Relaxed surfaces of FeSi2 (Pnma)

Miller indices refer to the conventional cell with roughly a = 7.9 Å, b = 3.7 Å, c = 5.0 Å. A slab's termination, or an adsorbate's site, needn't be the most stable one. Unless it was free, the lattice is the bulk crystal's, which may come from another functional.

A (011) slab (16 Fe and 32 Si atoms), relaxed in r2SCAN:
48
Lattice="6.2613 0 0 0 7.9323 0 0 0 24.7821" pbc="T T F"
Si 2.116 4.856 7.167
Si 5.247 7.042 7.167
Si 2.559 1.425 7.343
Si 5.69 2.541 7.343
Fe 6.155 4.653 7.866
Fe 3.024 7.245 7.866
Fe 0.526 0.753 8.098
Fe 3.656 3.214 8.098
Si 4.088 5.369 8.442
Si 0.958 6.529 8.442
Si 4.513 0.923 8.746
Si 1.382 3.043 8.746
Si 0.088 4.875 10.107
Si 3.219 7.024 10.107
Si 0.392 1.386 10.285
Si 3.523 2.581 10.285
Fe 4.099 4.692 10.703
Fe 0.969 7.206 10.703
Fe 4.612 0.742 11.107
Fe 1.481 3.224 11.107
Si 2.041 5.35 11.477
Si 5.171 6.548 11.477
Si 2.345 0.933 11.734
Si 5.475 3.033 11.734
Si 4.16 4.899 13.048
Si 1.03 6.999 13.048
Si 4.464 1.384 13.305
Si 1.334 2.582 13.305
Fe 1.893 4.708 13.675
Fe 5.024 7.191 13.675
Fe 2.406 0.726 14.079
Fe 5.536 3.24 14.079
Si 6.113 5.352 14.497
Si 2.982 6.547 14.497
Si 0.156 0.909 14.675
Si 3.287 3.058 14.675
Si 1.992 4.889 16.036
Si 5.123 7.009 16.036
Si 2.417 1.403 16.34
Si 5.548 2.563 16.34
Fe 5.98 4.719 16.684
Fe 2.849 7.18 16.684
Fe 0.35 0.687 16.916
Fe 3.481 3.279 16.916
Si 3.946 5.391 17.44
Si 0.816 6.507 17.44
Si 4.389 0.89 17.615
Si 1.258 3.076 17.615

A (201) slab (16 Fe and 32 Si atoms), relaxed in r2SCAN:
48
Lattice="3.7125 0 0 0 12.8298 0 0 0 26.0052" pbc="T T F"
Si 0.928 12.596 7.188
Si 2.784 2.44 7.556
Si 0.928 6.096 7.842
Si 2.784 9.445 7.779
Fe 0.928 3.785 7.974
Fe 2.784 0.243 8.319
Fe 0.928 10.716 8.372
Fe 2.784 7.187 8.777
Si 2.784 4.81 8.928
Si 0.928 8.459 8.888
Si 0.928 1.56 9.026
Si 2.784 11.245 9.599
Si 0.928 3.69 10.188
Si 2.784 0.628 10.67
Si 2.784 6.389 10.819
Si 0.928 10.113 10.801
Fe 0.928 7.745 11.031
Fe 0.928 1.843 11.438
Fe 2.784 4.202 11.453
Fe 2.784 11.139 11.86
Si 2.784 8.76 12.07
Si 0.928 12.485 12.057
Si 0.928 5.457 12.193
Si 2.784 2.362 12.702
Si 0.928 7.643 13.303
Si 2.784 4.548 13.812
Si 0.928 1.245 13.935
Si 2.784 10.35 13.948
Fe 0.928 11.696 14.145
Fe 0.928 5.803 14.552
Fe 2.784 8.162 14.568
Fe 2.784 2.26 14.974
Si 0.928 3.616 15.186
Si 2.784 12.721 15.204
Si 0.928 9.377 15.335
Si 2.784 6.315 15.817
Si 0.928 11.59 16.406
Si 2.784 8.445 16.979
Si 2.784 1.546 17.118
Si 0.928 5.195 17.077
Fe 0.928 2.818 17.229
Fe 2.784 12.119 17.633
Fe 0.928 9.762 17.686
Fe 2.784 6.22 18.032
Si 0.928 0.56 18.227
Si 2.784 3.909 18.164
Si 0.928 7.565 18.45
Si 2.784 10.238 18.817

A (101) slab (12 Fe and 24 Si atoms), relaxed in r2SCAN:
36
Lattice="3.7125 0 0 0 9.399 0 0 0 27.6312" pbc="T T F"
Si 0.928 6.629 8.102
Si 2.784 0.789 8.215
Fe 2.784 7.8 8.638
Si 0.928 4.111 8.681
Si 0.928 8.983 9.042
Fe 0.928 1.874 9.311
Si 2.784 6.038 9.909
Fe 2.784 3.821 10.033
Si 2.784 1.7 10.587
Fe 0.928 7.351 10.691
Si 0.928 4.752 11.114
Si 0.928 0.25 11.393
Si 2.784 7.906 11.976
Si 2.784 3.418 12.353
Fe 2.784 0.839 12.667
Si 0.928 6.464 12.799
Si 0.928 2.06 13.323
Fe 0.928 4.321 13.457
Fe 2.784 6.497 14.174
Si 2.784 8.759 14.308
Si 2.784 4.354 14.833
Fe 0.928 0.58 14.964
Si 0.928 7.401 15.278
Si 0.928 2.912 15.655
Si 2.784 1.169 16.238
Si 2.784 6.066 16.518
Fe 2.784 3.467 16.94
Si 0.928 9.118 17.044
Fe 0.928 6.997 17.598
Si 0.928 4.78 17.722
Fe 2.784 8.944 18.32
Si 2.784 1.835 18.59
Fe 0.928 3.019 18.993
Si 2.784 6.707 18.95
Si 0.928 0.63 19.417
Si 2.784 4.19 19.529

A (301) slab (20 Fe and 40 Si atoms), relaxed in r2SCAN with the first 23 atoms held:
60
Lattice="3.7125 0 0 0 17.0794 0 0 0 26.7718" pbc="T T F"
Si 0.928 16.576 11.198
Si 0.928 10.126 11.753
Fe 0.928 14.271 11.842
Si 2.784 12.907 11.878
Fe 2.784 0.687 12.033
Si 0.928 2.051 11.997
Si 2.784 4.832 12.122
Si 2.784 15.46 12.677
Si 2.784 7.188 12.817
Fe 2.784 10.872 12.896
Fe 0.928 8.551 13.321
Si 0.928 12.235 13.4
Si 0.928 3.962 13.54
Si 0.928 14.591 14.095
Si 2.784 0.292 14.22
Fe 0.928 1.656 14.184
Si 0.928 6.516 14.339
Fe 2.784 5.152 14.374
Si 2.784 9.297 14.463
Si 2.784 2.846 15.019
Si 2.784 11.653 15.159
Fe 2.784 15.337 15.237
Fe 0.928 13.016 15.663
Si 0.928 1.503 7.197
Fe 2.784 1.948 8.319
Si 2.784 15.361 8.314
Fe 0.928 16.752 8.679
Si 0.928 3.335 8.794
Si 0.928 12.094 9.035
Si 0.928 5.721 9.361
Si 2.784 8.406 9.404
Fe 0.928 9.827 9.551
Si 0.928 14.626 9.607
Fe 2.784 13.325 9.726
Si 2.784 0.362 9.793
Si 2.784 11.005 10.313
Si 2.784 2.761 10.464
Fe 2.784 6.384 10.525
Fe 0.928 4.114 11.021
Si 0.928 7.804 11.003
Si 0.928 16.67 15.769
Si 0.928 8.417 15.916
Si 0.928 1.961 16.425
Fe 0.928 6.13 16.523
Si 2.784 4.825 16.611
Si 0.928 10.956 16.638
Fe 2.784 9.613 16.71
Si 2.784 13.74 16.807
Si 2.784 7.351 17.259
Fe 2.784 2.706 17.53
Si 2.784 16.044 17.561
Si 0.928 4.065 17.893
Fe 0.928 0.387 18.014
Si 0.928 12.847 18.234
Fe 0.928 10.546 18.739
Si 2.784 1.069 19.035
Fe 2.784 14.031 18.998
Si 2.784 9.347 19.07
Si 0.928 15.429 19.164
Si 2.784 11.762 19.541
